Relaxed surfaces of SnSe5Ge4 (R3m)

Miller indices refer to the conventional cell with roughly a = 4.0 Å, c = 51.5 Å. A slab's termination, or an adsorbate's site, needn't be the most stable one. Unless it was free, the lattice is the bulk crystal's, which may come from another functional.

A (1 0 -1 10) slab (16 Ge, 20 Se and 4 Sn atoms), relaxed in r2SCAN+rVV10 with the first 20 atoms held:
40
Lattice="3.9641 0 0 0 20.9073 0 0 0 23.3024" pbc="T T F"
Ge 1.982 19.628 10.013
Ge 1.982 2.811 10.073
Ge 1.982 6.907 10.129
Sn 1.982 15.328 10.091
Se 0 0.459 10.243
Ge 1.982 10.997 10.189
Se 0 17.278 10.183
Se 0 4.552 10.302
Se 0 8.648 10.357
Se 0 12.74 10.416
Ge 0 0.6 12.886
Ge 0 4.69 12.946
Ge 0 8.786 13.002
Sn 0 17.207 12.964
Se 1.982 2.338 13.117
Ge 0 12.876 13.062
Se 1.982 19.157 13.056
Se 1.982 6.431 13.175
Se 1.982 10.527 13.231
Se 1.982 14.619 13.289
Se 1.982 15.061 7.376
Se 1.982 19.292 7.43
Se 1.982 2.497 7.484
Se 1.982 6.58 7.541
Sn 0 13.151 7.509
Ge 0 0.825 7.619
Se 1.982 10.618 7.59
Ge 0 17.616 7.551
Ge 0 4.909 7.677
Ge 0 8.951 7.731
Se 0 0.351 15.621
Se 0 4.367 15.613
Ge 1.982 2.717 15.679
Ge 1.982 6.788 15.734
Se 0 8.438 15.673
Se 0 12.554 15.748
Ge 1.982 10.905 15.795
Ge 1.982 15.059 15.828
Se 0 16.741 15.78
Sn 1.982 19.422 15.846

A (11-20) slab (24 Ge, 30 Se and 6 Sn atoms), relaxed in r2SCAN+rVV10:
60
Lattice="6.866 0 0 2.2887 17.4975 0 0 0 24.1902" pbc="T T F"
Sn 0.039 0.165 6.986
Se 7.032 15.125 6.995
Ge 7.168 10.502 7.143
Ge 4.957 13.873 7.056
Se 2.166 1.812 7.209
Ge 4.785 3.701 7.24
Se 4.558 8.527 7.231
Se 2.361 11.884 7.168
Se 6.856 5.139 7.278
Ge 2.558 7.075 7.262
Se 3.475 15.503 8.557
Ge 8.276 13.854 8.704
Se 1.14 8.561 8.792
Ge 3.649 10.443 8.832
Se 5.774 11.968 8.761
Se 5.648 1.851 8.868
Ge 1.181 3.552 8.919
Ge 5.875 7.009 8.869
Sn 3.421 0.097 8.956
Se 3.43 5.103 8.957
Sn 9.115 17.225 11.055
Se 2.184 1.299 11.181
Ge 4.346 3.751 11.173
Ge 2.14 7.066 11.225
Ge 6.767 10.398 11.226
Ge 4.53 13.732 11.22
Se 6.466 5.126 11.307
Se 4.255 8.469 11.282
Se 1.986 11.842 11.317
Se 6.609 15.176 11.307
Se 3.033 5.126 12.883
Se 7.688 8.469 12.909
Se 5.419 11.842 12.874
Se 3.176 15.176 12.884
Se 5.617 1.299 13.009
Ge 0.913 3.751 13.017
Ge 5.573 7.066 12.965
Ge 3.334 10.398 12.964
Ge 7.963 13.732 12.97
Sn 5.682 17.225 13.136
Sn 6.855 0.097 15.235
Se 6.863 5.103 15.233
Se 2.215 1.851 15.322
Ge 4.614 3.552 15.272
Ge 2.442 7.009 15.322
Se 4.573 8.561 15.398
Ge 7.082 10.443 15.359
Se 2.341 11.968 15.429
Ge 4.843 13.854 15.486
Se 6.908 15.503 15.634
Se 3.423 5.139 16.912
Ge 5.991 7.075 16.929
Se 5.599 1.812 16.981
Ge 1.352 3.701 16.951
Se 1.125 8.527 16.959
Ge 3.735 10.502 17.047
Se 5.794 11.884 17.023
Ge 8.39 13.873 17.134
Sn 3.472 0.165 17.204
Se 3.599 15.125 17.195

A (10-17) slab (32 Ge, 40 Se and 8 Sn atoms), relaxed in r2SCAN+rVV10 with the first 28 atoms held:
80
Lattice="7.9282 0 0 -1.982 19.2439 0 0 0 26.7658" pbc="T T F"
Se 1.982 14.076 11.377
Se 5.946 14.076 11.377
Ge 0 16.425 11.56
Ge 3.964 16.425 11.56
Se 1.982 18.11 12.048
Se 5.946 18.11 12.048
Ge 1.982 1.217 12.23
Ge 5.946 1.217 12.23
Se 0 2.904 12.716
Se 3.964 2.904 12.716
Ge 1.982 5.259 12.897
Ge 5.946 5.259 12.897
Se 0 6.946 13.383
Se 3.964 6.946 13.383
Ge 1.982 9.294 13.567
Ge 5.946 9.294 13.567
Se 0 10.983 14.052
Se 3.964 10.983 14.052
Sn 1.982 13.591 14.116
Sn 5.946 13.591 14.116
Se 0 15.505 14.499
Se 3.964 15.505 14.499
Ge 1.982 17.854 14.682
Ge 5.946 17.854 14.682
Se 1.982 0.295 15.169
Se 5.946 0.295 15.169
Ge 0 2.646 15.351
Ge 3.964 2.646 15.351
Se 3.98 3.842 7.232
Ge 5.609 5.659 7.482
Ge 1.901 6.078 7.593
Se 3.919 7.576 7.784
Se 0.098 7.955 7.766
Sn 1.93 10.303 7.859
Sn 5.908 10.447 7.889
Se 0.007 12.22 8.261
Se 3.976 12.358 8.297
Ge 5.919 14.746 8.851
Ge 1.982 14.784 8.854
Se 0.005 16.478 8.984
Se 3.973 16.465 8.972
Ge 1.97 18.858 9.509
Ge 5.941 18.863 9.507
Se 1.999 1.309 9.636
Se 5.949 1.296 9.634
Ge 3.932 3.627 9.656
Ge -0.035 3.659 10.11
Se 1.929 5.406 10.161
Se 5.972 5.399 10.153
Ge -0.002 7.781 10.219
Ge 3.953 7.802 10.429
Se 2.028 9.594 10.601
Se 5.921 9.565 10.581
Sn -0.002 12.026 11.047
Sn 3.953 12.033 10.963
Se 1.978 4.4 15.716
Se 5.945 4.366 15.706
Ge 0.021 6.72 16.03
Ge 3.986 6.758 16.135
Se 1.975 8.472 16.288
Se 6.001 8.478 16.33
Ge 3.975 11.066 16.675
Ge 0.025 11.021 16.765
Se 2.029 12.723 16.943
Se 5.949 12.666 16.939
Sn 0.012 15.343 17.297
Sn 3.96 15.348 17.291
Se 2 17.181 17.395
Se 5.998 17.261 17.445
Ge 1.792 0.172 17.72
Ge 5.922 0.314 17.771
Se -0.01 1.915 17.955
Se 4.024 2.055 18.171
Ge 5.662 4.057 18.297
Ge 2.073 4.332 18.32
Se 3.97 5.891 18.703
Se 0.146 6.311 18.877
Ge 1.772 8.282 18.921
Ge 6.32 8.259 18.929
Se 0.039 10.045 19.311

A (10-14) slab (32 Ge, 40 Se and 8 Sn atoms), relaxed in r2SCAN+rVV10 with the first 28 atoms held:
80
Lattice="7.9282 0 0 0 18.0863 0 0 0 27.5904" pbc="T T F"
Sn 1.982 17.285 11.744
Sn 5.946 17.285 11.744
Se 1.982 7.868 11.842
Se 5.946 7.868 11.842
Ge 0 10.157 12.426
Ge 3.964 10.157 12.426
Se 0 1.018 12.451
Se 3.964 1.018 12.451
Ge 1.982 3.3 13.037
Ge 5.946 3.3 13.037
Se 1.982 11.734 13.196
Se 5.946 11.734 13.196
Se 0 4.875 13.808
Se 3.964 4.875 13.808
Ge 0 14.016 13.782
Ge 3.964 14.016 13.782
Ge 1.982 7.16 14.393
Ge 5.946 7.16 14.393
Se 1.982 15.596 14.552
Se 5.946 15.596 14.552
Sn 0 0.067 15.066
Sn 3.964 0.067 15.066
Se 0 8.737 15.163
Se 3.964 8.737 15.163
Ge 1.982 11.026 15.748
Ge 5.946 11.026 15.748
Se 1.982 1.887 15.773
Se 5.946 1.887 15.773
Se 0 3.113 7.313
Ge 0 11.903 7.512
Se 1.907 13.52 7.856
Se 6.021 13.52 7.856
Ge 1.728 4.877 7.985
Ge 6.2 4.877 7.985
Sn 0 15.493 8.263
Se 0 6.637 8.519
Sn 3.964 16.196 8.469
Se 3.964 7.072 8.658
Se 2.036 0.004 9.101
Se 5.892 0.004 9.101
Ge 2.176 8.891 9.396
Ge 5.752 8.891 9.396
Ge 3.964 1.644 9.792
Ge 0 2.337 9.751
Se 3.964 10.678 9.867
Se 0 10.917 9.914
Ge 1.947 13.045 10.394
Ge 5.981 13.045 10.394
Se 1.982 3.968 10.45
Se 5.946 3.968 10.45
Se 3.964 14.857 10.897
Ge 3.964 6.194 11.029
Se 0 14.783 10.986
Ge 0 6.046 11.164
Se 3.964 12.703 16.344
Ge 3.964 4.172 16.391
Se 0 12.691 16.422
Ge 0 4.163 16.604
Se 2.023 5.807 17.088
Se 5.905 5.807 17.088
Ge 1.849 15.038 17.241
Ge 6.079 15.038 17.241
Ge 0 8.271 17.767
Se 3.964 16.468 17.842
Ge 3.964 8.245 17.87
Se 0 16.792 17.95
Se 1.919 9.828 18.426
Se 6.009 9.828 18.426
Sn 1.943 1.169 18.459
Sn 5.986 1.169 18.459
Ge 0 11.881 18.829
Ge 3.964 12.122 18.927
Se 0 2.919 19.047
Se 3.964 3.222 19.245
Ge 2.269 5.207 19.593
Ge 5.659 5.207 19.593
Se 2.052 13.669 19.67
Se 5.876 13.669 19.67
Ge 3.964 15.299 20.125
Se 3.964 6.88 20.261
